Relaxed surfaces of MgTiPt2 (Fm-3m)

Miller indices refer to the conventional cell with roughly a = 6.2 Å. A slab's termination, or an adsorbate's site, needn't be the most stable one. Unless it was free, the lattice is the bulk crystal's, which may come from another functional.

A (110) slab (4 Mg, 8 Pt and 4 Ti atoms), relaxed in RPBE:
16
Lattice="4.5218 0 0 0 6.3948 0 0 0 21.4827" pbc="T T F"
Mg 0 0 7.112
Pt 2.261 1.671 7.514
Ti 0 3.197 7.509
Pt 2.261 4.724 7.514
Ti 2.261 0 9.541
Pt 0 1.557 9.601
Pt 0 4.838 9.601
Mg 2.261 3.197 9.673
Mg 0 0 11.809
Pt 2.261 1.64 11.881
Ti 0 3.197 11.942
Pt 2.261 4.754 11.881
Ti 2.261 0 13.973
Pt 0 1.526 13.969
Pt 0 4.869 13.969
Mg 2.261 3.197 14.371

A (110) slab with C added as an adsorbate (1 C, 8 Mg, 16 Pt and 8 Ti atoms), relaxed in RPBE with the first 16 atoms held:
33
Lattice="4.5218 6.3948 0 -4.5218 6.3948 0 0 0 21.4827" pbc="T T F"
Mg 0 0 5.862
Mg 0 6.395 5.862
Ti 0 3.197 6.259
Pt -2.261 4.724 6.264
Pt 2.261 4.724 6.264
Pt -2.261 8.066 6.264
Pt 2.261 8.066 6.264
Ti 0 9.592 6.259
Ti -2.261 6.395 8.291
Ti 2.261 6.395 8.291
Pt 0 1.557 8.351
Mg -2.261 3.197 8.423
Mg 2.261 3.197 8.423
Pt 0 4.838 8.351
Pt 0 7.952 8.351
Pt 0 11.233 8.351
Ti 0.002 3.281 10.632
Pt -2.277 4.798 10.61
Pt 2.282 4.798 10.61
Mg -4.519 6.395 10.644
Mg 0.002 6.395 10.6
Pt -2.277 7.992 10.61
Pt 2.282 7.992 10.61
Ti 0.002 9.509 10.632
Pt 0.004 1.947 12.744
Pt 0.004 10.843 12.744
Pt 0.004 4.902 12.768
Ti -2.38 6.395 12.78
Ti 2.389 6.395 12.781
Pt 0.004 7.887 12.768
Mg -2.257 3.198 13.16
C -4.517 6.395 13.239
Mg -2.257 9.592 13.16

A (110) slab with C added as an adsorbate (1 C, 8 Mg, 16 Pt and 8 Ti atoms), relaxed in RPBE with the first 16 atoms held:
33
Lattice="4.5218 6.3948 0 -4.5218 6.3948 0 0 0 21.4827" pbc="T T F"
Mg 0 0 5.862
Mg 0 6.395 5.862
Ti 0 3.197 6.259
Pt -2.261 4.724 6.264
Pt 2.261 4.724 6.264
Pt -2.261 8.066 6.264
Pt 2.261 8.066 6.264
Ti 0 9.592 6.259
Ti -2.261 6.395 8.291
Ti 2.261 6.395 8.291
Pt 0 1.557 8.351
Mg -2.261 3.197 8.423
Mg 2.261 3.197 8.423
Pt 0 4.838 8.351
Pt 0 7.952 8.351
Pt 0 11.233 8.351
Mg 0 0.034 10.609
Pt -2.27 4.79 10.577
Pt 2.27 4.79 10.577
Mg 0 6.361 10.609
Pt -2.252 8 10.577
Pt 2.252 8 10.577
Ti 0 9.592 10.63
Ti 0 3.197 10.952
Ti -2.261 6.395 12.69
Ti 2.261 6.395 12.69
Pt 0 8.027 12.714
Pt 0 11.158 12.714
C 0 3.197 13.001
Pt 0 1.208 13.068
Pt 0 5.187 13.068
Mg -2.217 9.592 13.124
Mg 2.217 9.592 13.124

A (110) slab (8 Mg, 16 Pt and 8 Ti atoms), relaxed in RPBE with the first 16 atoms held:
32
Lattice="4.5218 6.3948 0 -4.5218 6.3948 0 0 0 21.4827" pbc="T T F"
Mg 0 0 5.862
Mg 0 6.395 5.862
Ti 0 3.197 6.259
Pt -2.261 4.724 6.264
Pt 2.261 4.724 6.264
Pt -2.261 8.066 6.264
Pt 2.261 8.066 6.264
Ti 0 9.592 6.259
Ti -2.261 6.395 8.291
Ti 2.261 6.395 8.291
Pt 0 1.557 8.351
Mg -2.261 3.197 8.423
Mg 2.261 3.197 8.423
Pt 0 4.838 8.351
Pt 0 7.952 8.351
Pt 0 11.233 8.351
Mg 0.001 0 10.557
Pt -2.261 4.764 10.627
Pt 2.263 4.764 10.627
Mg 0.001 6.395 10.555
Pt -2.261 8.025 10.627
Pt 2.263 8.026 10.627
Ti 0.001 3.2 10.681
Ti 0.001 9.59 10.681
Pt 0.002 1.529 12.717
Pt 0 4.873 12.719
Ti -2.263 6.395 12.724
Ti 2.265 6.395 12.723
Pt 0 7.917 12.719
Pt 0.002 11.261 12.717
Mg -2.26 3.197 13.108
Mg 2.262 3.198 13.108
